Relaxed crystal structures

Mg30FeVO32 (P4/mmm), relaxed in r2SCAN+U:
{"group": "P4/mmm", "cell": {"a": 8.437, "c": 8.413}, "sites": [["Mg", "1a", 0, 0, 0], ["Mg", "1c", 0.5, 0.5, 0], ["Mg", "2e", 0, 0.5, 0.5], ["Mg", "2f", 0, 0.5, 0], ["Mg", "4j", 0.25, 0.25, 0], ["Mg", "4k", 0.2493, 0.2493, 0.5], ["Mg", "8s", 0.2513, 0, 0.2501], ["Mg", "8t", 0.2497, 0.5, 0.2498], ["Fe", "1b", 0, 0, 0.5], ["V", "1d", 0.5, 0.5, 0.5], ["O", "2g", 0, 0, 0.2497], ["O", "2h", 0.5, 0.5, 0.2452], ["O", "4i", 0, 0.5, 0.2485], ["O", "4l", 0.2494, 0, 0], ["O", "4m", 0.2562, 0, 0.5], ["O", "4n", 0.2496, 0.5, 0], ["O", "4o", 0.2462, 0.5, 0.5], ["O", "8r", 0.2498, 0.2498, 0.2502]]}

Mg30MnCrO32 (P4/mmm), relaxed in r2SCAN+U:
{"group": "P4/mmm", "cell": {"a": 8.416, "c": 8.495}, "sites": [["Mg", "1a", 0, 0, 0], ["Mg", "1c", 0.5, 0.5, 0], ["Mg", "2e", 0, 0.5, 0.5], ["Mg", "2f", 0, 0.5, 0], ["Mg", "4j", 0.25, 0.25, 0], ["Mg", "4k", 0.2505, 0.2505, 0.5], ["Mg", "8s", 0.2512, 0, 0.2488], ["Mg", "8t", 0.2509, 0.5, 0.2478], ["Mn", "1b", 0, 0, 0.5], ["Cr", "1d", 0.5, 0.5, 0.5], ["O", "2g", 0, 0, 0.2436], ["O", "2h", 0.5, 0.5, 0.2343], ["O", "4i", 0, 0.5, 0.25], ["O", "4l", 0.2504, 0, 0], ["O", "4m", 0.2567, 0, 0.5], ["O", "4n", 0.2473, 0.5, 0], ["O", "4o", 0.2507, 0.5, 0.5], ["O", "8r", 0.2499, 0.2499, 0.2506]]}

YMg30NiO32 (P4/mmm), relaxed in r2SCAN+U:
{"group": "P4/mmm", "cell": {"a": 8.501, "c": 8.448}, "sites": [["Y", "1a", 0, 0, 0], ["Mg", "1b", 0, 0, 0.5], ["Mg", "1d", 0.5, 0.5, 0.5], ["Mg", "2e", 0, 0.5, 0.5], ["Mg", "2f", 0, 0.5, 0], ["Mg", "4j", 0.2599, 0.2599, 0], ["Mg", "4k", 0.2519, 0.2519, 0.5], ["Mg", "8s", 0.2575, 0, 0.2554], ["Mg", "8t", 0.253, 0.5, 0.2478], ["Ni", "1c", 0.5, 0.5, 0], ["O", "2g", 0, 0, 0.2601], ["O", "2h", 0.5, 0.5, 0.2569], ["O", "4i", 0, 0.5, 0.2542], ["O", "4l", 0.2579, 0, 0], ["O", "4m", 0.2508, 0, 0.5], ["O", "4n", 0.2353, 0.5, 0], ["O", "4o", 0.2496, 0.5, 0.5], ["O", "8r", 0.2496, 0.2496, 0.2496]]}

Ca30FeVO32 (P4/mmm), relaxed in r2SCAN+U:
{"group": "P4/mmm", "cell": {"a": 9.542, "c": 9.513}, "sites": [["Ca", "1a", 0, 0, 0], ["Ca", "1c", 0.5, 0.5, 0], ["Ca", "2e", 0, 0.5, 0.5], ["Ca", "2f", 0, 0.5, 0], ["Ca", "4j", 0.2501, 0.2501, 0], ["Ca", "4k", 0.2497, 0.2497, 0.5], ["Ca", "8s", 0.2493, 0, 0.2535], ["Ca", "8t", 0.2524, 0.5, 0.253], ["Fe", "1b", 0, 0, 0.5], ["V", "1d", 0.5, 0.5, 0.5], ["O", "2g", 0, 0, 0.2696], ["O", "2h", 0.5, 0.5, 0.2585], ["O", "4i", 0, 0.5, 0.2519], ["O", "4l", 0.2471, 0, 0], ["O", "4m", 0.2504, 0, 0.5], ["O", "4n", 0.2511, 0.5, 0], ["O", "4o", 0.2579, 0.5, 0.5], ["O", "8r", 0.2498, 0.2498, 0.2501]]}

CaO (Fm-3m), relaxed in r2SCAN+U:
{"group": "Fm-3m", "cell": {"a": 4.795}, "sites": [["Ca", "4a", 0, 0, 0], ["O", "4b", 0.5, 0.5, 0.5]]}

CaMg30VO32 (P4/mmm), relaxed in r2SCAN+U:
{"group": "P4/mmm", "cell": {"a": 8.466, "c": 8.464}, "sites": [["Mg", "1a", 0, 0, 0], ["Mg", "1c", 0.5, 0.5, 0], ["Mg", "2e", 0, 0.5, 0.5], ["Mg", "2f", 0, 0.5, 0], ["Mg", "4j", 0.2503, 0.2503, 0], ["Mg", "4k", 0.2526, 0.2526, 0.5], ["Mg", "8s", 0.2531, 0, 0.247], ["Mg", "8t", 0.2498, 0.5, 0.2493], ["Ca", "1b", 0, 0, 0.5], ["V", "1d", 0.5, 0.5, 0.5], ["O", "2g", 0, 0, 0.2374], ["O", "2h", 0.5, 0.5, 0.2454], ["O", "4i", 0, 0.5, 0.2473], ["O", "4l", 0.252, 0, 0], ["O", "4m", 0.2622, 0, 0.5], ["O", "4n", 0.2502, 0.5, 0], ["O", "4o", 0.2474, 0.5, 0.5], ["O", "8r", 0.2501, 0.2501, 0.2502]]}

Mg30NbVO32 (P4/mmm), relaxed in r2SCAN+U:
{"group": "P4/mmm", "cell": {"a": 8.457, "c": 8.454}, "sites": [["Mg", "1a", 0, 0, 0], ["Mg", "1c", 0.5, 0.5, 0], ["Mg", "2e", 0, 0.5, 0.5], ["Mg", "2f", 0, 0.5, 0], ["Mg", "4j", 0.2502, 0.2502, 0], ["Mg", "4k", 0.2515, 0.2515, 0.5], ["Mg", "8s", 0.252, 0, 0.248], ["Mg", "8t", 0.2497, 0.5, 0.2494], ["Nb", "1b", 0, 0, 0.5], ["V", "1d", 0.5, 0.5, 0.5], ["O", "2g", 0, 0, 0.2375], ["O", "2h", 0.5, 0.5, 0.2454], ["O", "4i", 0, 0.5, 0.2478], ["O", "4l", 0.2515, 0, 0], ["O", "4m", 0.2622, 0, 0.5], ["O", "4n", 0.25, 0.5, 0], ["O", "4o", 0.2469, 0.5, 0.5], ["O", "8r", 0.25, 0.25, 0.2503]]}
